Relaxed structures from a DFT study of Ta in place of Hf paired with N in place of O at the 180° domain wall on (010) in polar orthorhombic (Pca21) Hf0.5Zr0.5O2

They can include metastable forms and reference structures, such as a clean host or a free molecule. Learned potentials proposed many of the starting structures, and made any amorphous part.

The defect with the wall at one place (Hf27NO111TaZr28), relaxed in r2SCAN+rVV10:
168
Lattice="5.0629 5.2509 0 -5.0629 5.2509 0 0.001 0.0001 35.2089" pbc="T T T"
O -1.215 1.372 0.219
O -3.763 6.506 0.221
O 1.3 6.506 0.221
O -1.215 6.623 0.219
Hf 0.078 2.803 1.153
Zr -2.455 5.074 1.159
Zr 2.608 5.074 1.158
Hf 0.078 8.054 1.153
O -3.109 3.272 2.108
O 1.954 3.271 2.108
O -0.568 4.556 2.136
O -0.568 9.807 2.137
O -0.554 1.929 2.877
O -3.097 5.9 2.902
O 1.965 5.9 2.902
O -0.554 7.18 2.877
Zr -2.427 7.706 3.85
Zr 2.636 7.706 3.849
Hf 0.104 0.17 3.857
Hf 0.104 5.421 3.857
O -1.153 3.855 4.822
O -3.699 4.016 4.821
O 1.363 4.016 4.82
O -1.153 9.106 4.822
O -1.153 1.227 5.227
O -1.153 6.478 5.227
O -3.7 6.644 5.229
O 1.363 6.644 5.229
Hf 0.102 2.792 6.191
Zr -2.429 5.083 6.198
Zr 2.634 5.083 6.198
Hf 0.102 8.043 6.191
O -3.124 3.291 7.17
O 1.939 3.291 7.169
O -0.581 4.535 7.195
O -0.582 9.786 7.197
O -0.577 1.91 7.892
O -3.119 5.917 7.918
O 1.944 5.916 7.918
O -0.577 7.161 7.892
Hf 0.108 0.166 8.894
Hf 0.109 5.417 8.893
Zr -2.421 7.71 8.886
Zr 2.641 7.71 8.887
O -1.145 3.848 9.867
O -3.692 4.025 9.867
O 1.372 4.024 9.866
O -1.144 9.098 9.87
O -1.144 1.221 10.262
O -1.144 6.474 10.262
O -3.691 6.651 10.262
O 1.371 6.651 10.262
Hf 0.111 2.791 11.233
Zr -2.421 5.086 11.24
Zr 2.641 5.083 11.241
Hf 0.11 8.041 11.235
O -3.121 3.296 12.213
O 1.942 3.293 12.217
O -0.578 4.534 12.236
O -0.584 9.78 12.248
O -0.574 1.908 12.93
O -0.575 7.163 12.935
O -3.117 5.923 12.957
O 1.942 5.924 12.95
Hf 0.12 0.163 13.934
Hf 0.113 5.411 13.931
Zr -2.413 7.714 13.936
Zr 2.647 7.71 13.923
O -1.143 3.846 14.905
O -3.685 4.022 14.904
O 1.39 4.041 14.901
O -1.13 9.091 14.946
O -1.136 1.207 15.294
O -1.14 6.46 15.297
O -3.682 6.647 15.307
O 1.378 6.646 15.301
Hf 0.112 2.788 16.283
Zr -2.421 5.074 16.279
Zr 2.645 5.099 16.284
Hf 0.116 8.017 16.284
O -3.109 3.27 17.227
O 1.976 3.287 17.228
O -0.589 4.534 17.277
O -0.527 9.762 17.341
N -0.544 1.846 18.004
O -3.167 5.872 18.031
O 1.884 5.906 17.984
O -0.631 7.142 17.958
Ta 0.059 0.276 18.919
Zr 2.638 7.696 18.945
Hf 0.073 5.422 18.98
Zr -2.461 7.719 18.966
O -1.182 3.856 19.946
O -3.74 4.041 19.913
O 1.336 4.009 19.927
O -1.172 9.156 19.888
O -1.185 6.509 20.341
O -3.739 6.618 20.331
O 1.35 6.637 20.342
O -1.15 1.193 20.362
Hf 0.083 2.8 21.307
Zr -2.459 5.073 21.293
Zr 2.608 5.072 21.31
Hf 0.088 8.072 21.272
O -3.114 3.275 22.245
O 1.953 3.26 22.238
O -0.562 4.557 22.275
O -0.582 9.796 22.284
O -0.583 1.931 23.02
O -3.124 5.896 23.042
O -0.571 7.186 23.012
O 1.948 5.893 23.054
Hf 0.066 0.177 23.999
Hf 0.067 5.435 23.995
Zr -2.457 7.696 23.991
Zr 2.594 7.701 23.994
O 1.294 3.878 24.925
O -1.224 3.999 24.932
O 3.84 3.998 24.938
O 1.291 9.132 24.931
O -1.196 1.256 25.38
O 1.322 1.372 25.375
O -1.196 6.507 25.378
O 1.32 6.625 25.38
Hf 0.03 2.804 26.307
Zr -2.501 5.074 26.317
Zr 2.56 5.074 26.316
Hf 0.028 8.056 26.313
O -1.848 3.27 27.263
O -4.388 4.558 27.292
O 0.673 4.558 27.29
O -1.849 8.522 27.265
O 0.664 1.932 28.036
O 0.663 7.183 28.039
O -1.854 5.899 28.062
O 3.207 5.898 28.062
Hf 0.011 0.173 29.015
Hf 0.012 5.423 29.015
Zr -2.52 7.704 29.009
Zr 2.544 7.704 29.008
O 1.271 3.861 29.972
O -1.245 4.011 29.97
O 3.818 4.011 29.97
O 1.272 9.112 29.972
O -1.245 1.386 30.391
O -3.792 6.486 30.388
O 1.271 6.486 30.389
O -1.245 6.636 30.391
Hf 0.014 2.798 31.345
Hf 0.014 8.048 31.345
Zr -2.518 5.079 31.351
Zr 2.545 5.079 31.352
O -1.851 3.274 32.299
O 0.668 4.556 32.324
O -1.851 8.525 32.299
O 0.668 9.807 32.324
O 0.68 1.933 33.069
O -1.842 5.895 33.097
O 3.221 5.896 33.097
O 0.68 7.184 33.069
Hf 0.036 0.178 34.049
Hf 0.036 5.429 34.049
Zr -2.494 7.7 34.043
Zr 2.569 7.7 34.043
O -1.186 3.88 34.982
O -3.733 3.998 34.985
O 1.33 3.998 34.985
O -1.186 9.131 34.982
